Relaxed crystal structures

HoSbO4 (P-1), relaxed in r2SCAN:
{"group": "P-1", "cell": {"a": 5.326, "b": 7.465, "c": 7.574, "alpha": 81.19, "beta": 88.13, "gamma": 89.68}, "sites": [["Ho", "2i", 0.2144, 0.3911, 0.3438], ["Ho", "2i", 0.2648, 0.8868, 0.3665], ["Sb", "2i", 0.2383, 0.3054, 0.8361], ["Sb", "2i", 0.2751, 0.8082, 0.8361], ["O", "2i", 0.0066, 0.8828, 0.6703], ["O", "2i", 0.0392, 0.3256, 0.6136], ["O", "2i", 0.0881, 0.8096, 0.0653], ["O", "2i", 0.1272, 0.5614, 0.831], ["O", "2i", 0.3908, 0.0605, 0.8275], ["O", "2i", 0.4016, 0.3054, 0.068], ["O", "2i", 0.469, 0.6209, 0.3147], ["O", "2i", 0.4902, 0.8231, 0.6114]]}

NbSbO4 (P-1), relaxed in r2SCAN:
{"group": "P-1", "cell": {"a": 5.479, "b": 7.617, "c": 8.235, "alpha": 77.19, "beta": 89.54, "gamma": 93.55}, "sites": [["Sb", "2i", 0.2235, 0.1555, 0.15], ["Sb", "2i", 0.2593, 0.1133, 0.6541], ["Nb", "2i", 0.2585, 0.6732, 0.176], ["Nb", "2i", 0.2797, 0.6575, 0.6755], ["O", "2i", 0.0386, 0.8516, 0.67], ["O", "2i", 0.0601, 0.4554, 0.7312], ["O", "2i", 0.0648, 0.9008, 0.18], ["O", "2i", 0.231, 0.673, 0.959], ["O", "2i", 0.3164, 0.6866, 0.4531], ["O", "2i", 0.4196, 0.4479, 0.2455], ["O", "2i", 0.4482, 0.1657, 0.8475], ["O", "2i", 0.4969, 0.096, 0.3167]]}
